Relaxed surfaces of Zr3IrS (Cmcm)

Miller indices refer to the conventional cell with roughly a = 3.5 Å, b = 11.9 Å, c = 9.4 Å. A slab's termination, or an adsorbate's site, needn't be the most stable one. Unless it was free, the lattice is the bulk crystal's, which may come from another functional.

A (133) slab (12 Ir, 12 S and 36 Zr atoms), relaxed in r2SCAN with the first 25 atoms held:
60
Lattice="7.9673 0 0 -0.9702 12.2928 0 0 0 27.2177" pbc="T T F"
Zr 2.997 10.324 11.536
Ir 2.273 4.11 11.617
Zr 4.97 4.087 11.645
S 0 7.206 11.591
Ir 5.695 10.301 11.565
Zr 5.462 7.644 12.133
Zr -0.173 11.894 12.261
S 3.303 0.211 12.6
Zr 5.808 0.821 12.938
Zr 0.173 5.071 13.066
Ir -0.06 2.415 13.635
S 5.635 5.51 13.609
Zr 0.665 8.629 13.554
Ir 3.362 8.605 13.583
Zr 2.638 2.391 13.663
Zr 3.13 5.948 14.152
Zr 5.462 10.198 14.279
S 0 10.808 14.618
Zr 2.505 11.419 14.957
Zr 5.808 3.375 15.084
S 3.303 3.814 15.627
Ir 1.03 6.909 15.601
Zr 6.299 6.933 15.573
Zr 0.306 0.695 15.681
Ir 5.575 0.719 15.653
Zr 0.936 1.542 7.848
Ir 3.488 1.709 7.803
S 0.012 3.95 8.092
Zr 2.247 11.252 8.377
Zr 5.518 3.203 8.522
Zr 2.478 4.202 8.948
Zr 4.783 8.344 9.16
S 2.313 8.911 9.335
Zr 5.298 11.952 9.546
Ir 0.055 11.975 9.576
Zr 7.224 5.735 9.743
Ir 4.604 5.781 9.68
Zr -0.157 9.303 10.165
Zr 3.142 1.407 10.317
S 5.658 1.856 10.619
Zr 0.138 2.582 10.809
Zr 2.481 6.896 11.033
Zr 0.799 4.16 16.162
Zr 3.155 8.423 16.41
S 5.594 9.174 16.601
Zr 0.149 9.651 16.926
Zr 3.474 1.666 17.027
Zr 4.085 5.26 17.483
Ir 6.682 5.25 17.543
Ir 2.26 11.299 17.609
S 1.065 2.139 17.821
Zr 4.954 11.348 17.773
Zr 6.548 2.582 18.109
Zr 0.828 6.838 18.284
Zr 5.747 7.825 18.7
Zr 0.004 12.109 18.937
S 3.299 7.065 19.116
Ir -0.16 9.261 19.422
Zr 2.38 9.486 19.382
S 6.628 0.596 19.742

A (043) slab (20 Ir, 20 S and 60 Zr atoms), relaxed in r2SCAN:
100
Lattice="7.0395 0 0 1.7599 25.9758 0 0 0 25.8096" pbc="T T F"
S 6.922 -0.002 7.384
Zr 5.275 9.781 7.801
Zr 1.76 9.951 8.034
Zr 5.364 1.772 8.448
S 5.271 7.386 8.418
S 1.783 7.497 8.414
Zr 1.742 19.318 8.418
Zr 5.264 19.354 8.37
Zr 1.727 1.397 8.497
Ir 0.253 3.509 8.693
Ir 3.326 3.452 8.685
Zr 5.269 13.272 8.971
Zr 1.754 13.13 9.063
Zr 3.485 21.833 9.148
Ir 3.672 11.155 9.209
Ir 6.88 11.162 9.197
S 3.472 15.065 9.209
S 7.066 15.071 9.196
Zr 7.03 21.845 9.169
Zr 5.26 5.11 9.527
Zr 1.685 24.78 9.639
Zr 1.795 5.41 9.814
Ir 3.534 18.81 10.149
Zr 5.31 25.058 10.067
Ir 6.994 18.82 10.16
Zr 7.04 8.156 10.299
Zr 3.528 8.158 10.356
Zr 5.267 16.534 10.359
Zr 1.749 16.567 10.385
S 5.236 22.613 10.749
S 1.767 22.562 10.804
Ir 1.569 0.371 11.076
Ir 5.463 0.449 11.111
Zr 3.532 2.397 11.078
Zr 7.083 2.605 11.129
Zr 1.762 10.767 11.245
Zr 5.28 10.714 11.347
Zr 3.534 13.986 11.748
Zr 7.012 13.955 11.707
Zr 1.745 20.229 11.695
Zr 5.255 20.283 11.664
S 5.24 4.25 11.899
S 1.841 4.227 12.002
Ir 1.719 7.93 12.391
Ir 5.346 7.948 12.417
Zr 7.03 23.31 12.419
Zr 3.497 23.265 12.53
Zr 7.036 5.902 12.87
Zr 3.556 5.981 12.868
S 3.52 11.634 12.905
S 7.039 11.634 12.905
Zr 3.483 17.287 12.942
Zr 7.043 17.366 12.939
Zr 3.542 0.003 13.28
Ir 1.694 15.32 13.393
Ir 5.32 15.338 13.419
Zr 1.769 25.934 13.391
S 5.198 19.041 13.807
S 1.8 19.018 13.911
Zr 1.785 2.985 14.146
Zr 5.295 3.038 14.114
Zr 3.506 9.282 14.061
Zr 7.067 9.313 14.103
Zr 1.759 12.554 14.462
Zr 5.278 12.501 14.564
Zr 6.996 20.663 14.681
Zr 3.508 20.871 14.731
Ir 1.576 22.819 14.699
Ir 5.471 22.897 14.733
S 5.272 0.706 15.005
S 1.804 0.655 15.061
Zr 5.29 6.701 15.424
Zr 1.773 6.734 15.45
Zr 3.512 15.11 15.453
Zr 7.039 15.112 15.511
Ir 7.085 4.448 15.649
Ir 3.506 4.458 15.661
Zr 3.49 24.185 15.742
Zr 5.244 17.857 15.996
Zr 7.115 24.464 16.171
Zr 1.779 18.158 16.283
Zr 7.049 1.423 16.641
S 3.567 8.203 16.601
S 7.013 8.197 16.614
Ir 3.367 12.112 16.601
Ir 7.199 12.106 16.613
Zr 3.554 1.435 16.661
Zr 5.286 10.138 16.747
Zr 1.77 9.996 16.839
Ir 3.713 19.816 17.125
Ir 6.786 19.759 17.117
Zr 5.313 21.871 17.313
Zr 1.776 3.914 17.44
Zr 5.297 3.95 17.392
S 5.256 15.771 17.396
S 1.768 15.882 17.391
Zr 1.676 21.496 17.362
Zr 5.279 13.317 17.775
Zr 1.764 13.487 18.008
S 7.157 23.269 18.426

A (001) slab (8 Ir, 8 S and 24 Zr atoms), relaxed in r2SCAN:
40
Lattice="6.221 0 0 -1.9914 6.7519 0 0 0 33.823" pbc="T T F"
S 0.337 0.098 7.343
Zr 1.265 2.198 8.432
Zr 0.259 5.584 8.45
Zr 3.489 6.504 9.701
Zr 4.507 3.18 9.84
Ir 1.982 4.239 9.949
Ir 2.941 0.879 9.98
Zr 1.206 2.201 11.619
Zr 0.236 5.566 11.617
S 4.22 6.725 12.132
S -0.993 3.4 12.22
Zr 4.062 1.203 12.851
Zr 3.023 4.556 12.971
Zr 0.777 0.222 14.548
Ir 2.337 2.42 14.547
Ir 1.313 5.995 14.548
Zr -0.066 3.658 14.568
Zr 2.99 4.545 16.2
Zr 4.038 1.2 16.276
S -0.999 3.416 16.897
S 4.233 6.712 16.926
Zr 1.187 2.176 17.547
Zr 0.244 5.583 17.623
Ir 2.888 0.956 19.276
Zr 4.448 3.154 19.275
Ir 1.921 4.133 19.275
Zr 3.3 6.47 19.255
Zr 0.211 5.572 20.852
Zr 1.163 2.173 20.972
S 4.227 6.728 21.603
S -0.986 3.403 21.691
Zr 4.019 1.175 22.204
Zr 2.998 4.562 22.206
Ir 2.284 2.497 23.843
Ir 1.252 5.889 23.874
Zr 0.718 0.196 23.983
Zr -0.255 3.623 24.122
Zr 3.961 1.178 25.391
Zr 2.975 4.544 25.373
S 4.888 3.278 26.48

A (043) slab (10 Ir, 10 S and 30 Zr atoms), relaxed in r2SCAN with the first 20 atoms held:
50
Lattice="3.5197 0 0 1.7599 25.9758 0 0 0 27.1824" pbc="T T F"
Ir 1.76 16.132 11.715
Zr 1.76 5.55 11.824
Zr 3.52 14.064 11.961
S 3.52 19.858 12.218
Zr 3.52 25.651 12.476
Zr 3.52 8.19 12.613
Ir 1.76 23.584 12.722
Zr 3.52 17.541 13.197
S 3.52 1.404 13.299
Zr 1.76 11.242 13.402
Ir 3.52 5.2 13.877
Zr 1.76 20.594 13.986
Zr 1.76 3.132 14.123
S 1.76 8.926 14.38
Zr 1.76 14.72 14.638
Zr 3.52 23.234 14.775
Ir 3.52 12.652 14.883
Zr 1.76 6.61 15.359
S 3.52 16.448 15.461
Zr 3.52 0.311 15.564
Zr 3.52 1.514 7.826
Zr 1.76 21.197 8.313
Zr 1.76 4.008 8.475
Ir 3.52 19.267 8.657
S 3.52 23.147 8.7
Zr 3.52 7.207 9.199
Ir 1.76 0.983 9.619
Zr 3.52 16.56 9.79
Zr 1.76 24.771 9.811
S 3.52 4.878 10.049
Zr 3.52 10.574 10.48
Ir 1.76 8.527 10.585
Zr 1.76 19.079 10.563
S 1.76 12.414 10.916
Zr 3.52 2.575 11.068
Zr 3.52 22.181 11.221
Ir 3.52 20.153 16.028
Zr 3.52 9.768 16.054
Zr 1.76 18.093 16.343
Ir 1.76 1.988 16.583
Zr 3.52 3.982 16.679
S 1.76 24.027 16.692
Zr 1.76 12.313 17.013
Zr 1.76 21.589 17.169
Zr 3.52 15.005 17.448
S 1.76 5.399 17.927
Ir 1.76 9.261 18.093
Zr 3.52 7.232 18.219
S 3.52 13.035 18.949
Zr 3.52 10.574 19.364

A (114) slab (12 Ir, 12 S and 36 Zr atoms), relaxed in r2SCAN:
60
Lattice="6.221 0 0 -2.2382 16.46 0 0 0 26.0363" pbc="T T F"
Zr 1.773 16.073 7.821
S 0.95 5.629 7.855
S 2.884 13.693 7.876
Ir 3.36 2.292 7.999
Zr 3.086 7.122 8.242
Zr 0.997 9.706 8.294
Zr 0.997 1.056 8.473
Zr 5.156 4.216 8.597
Ir 4.857 9.094 9.005
Zr 4.104 11.631 9.042
Zr 0.852 13.123 9.463
Zr 2.145 4.134 9.733
Ir 0.088 15.724 9.763
Zr 0.165 7.08 9.876
S 0.06 2.661 10.13
Zr 3.699 14.918 10.103
S 1.936 10.972 10.192
Zr 4.008 1.444 10.302
Ir 3.844 6.081 10.451
Zr 3.096 8.822 10.943
Ir -0.94 13.149 11.395
Zr -0.293 10.438 11.453
Zr 5.476 4.278 11.885
Zr 1.222 1.341 11.98
S 0.874 8.142 12.06
S 3.001 16.414 12.052
Zr 2.966 12.013 12.241
Ir 2.947 3.42 12.341
Zr 0.807 15.053 12.289
Zr 2.25 6.02 12.688
Zr 4.967 7.512 13.348
Ir 4.27 10.112 13.695
Zr 4.172 14.939 13.747
Zr 4.25 1.519 13.796
S 0.122 5.39 13.977
S 1.978 13.578 13.985
Zr -0.226 12.192 14.056
Zr 1.74 9.255 14.151
Ir 1.936 0.383 14.641
Zr 1.289 3.095 14.584
Zr 4.12 4.71 15.093
Ir 3.372 7.451 15.586
Zr 3.208 12.089 15.734
S 5.281 2.56 15.844
S 0.936 10.871 15.907
Zr 1.279 15.074 15.933
Zr 0.831 6.453 16.16
Zr -1.149 9.398 16.303
Ir -1.331 14.269 16.274
Zr 0.144 0.41 16.573
Zr 3.113 1.902 16.994
Ir 2.359 4.439 17.031
Zr 2.061 9.316 17.44
Zr -0.001 12.476 17.563
Zr -0.001 3.827 17.743
Zr 4.131 6.411 17.794
Ir 3.856 11.24 18.037
S 0.045 7.903 18.181
Zr 3.205 13.919 18.216
S 2.095 16.299 18.16

A (023) slab (8 Ir, 8 S and 24 Zr atoms), relaxed in r2SCAN with the first 18 atoms held:
40
Lattice="3.5197 0 0 1.7599 20.2241 0 0 0 25.389" pbc="T T F"
Zr 1.76 15.535 10.666
Zr 1.76 19.225 10.721
S 1.76 0.902 10.947
Zr 3.52 12.391 10.897
Zr 1.76 9.637 10.997
Zr 3.52 2.803 11.173
Zr 3.52 6.493 11.228
Ir 3.52 17.345 11.617
S 1.76 13.654 12.335
Ir 3.52 9.964 13.054
Zr 1.76 0.592 13.443
Zr 1.76 4.282 13.498
S 3.52 6.183 13.724
Zr 1.76 17.672 13.674
Zr 3.52 14.918 13.774
Zr 1.76 8.084 13.95
Zr 1.76 11.774 14.005
Ir 3.52 2.402 14.394
S 1.76 15.808 7.858
Zr 3.52 10.332 8
Zr 3.52 13.938 8.11
Ir 1.76 19.536 8.058
Zr 3.52 4.088 8.209
Zr 1.76 6.974 8.39
Zr 1.76 1.243 8.49
Zr 3.52 17.599 8.535
Ir 1.76 12.03 8.875
S 3.52 8.37 9.528
Ir 1.76 4.633 10.019
S 3.52 18.917 15.105
Ir 1.76 15.274 15.793
Zr 3.52 9.74 16.102
Zr 3.52 5.801 16.199
Zr 1.76 20.176 16.328
Zr 1.76 2.831 16.446
Ir 1.76 7.803 16.591
Zr 3.52 13.375 16.561
Zr 3.52 16.979 16.674
S 1.76 11.509 16.823
S 3.52 3.991 17.924
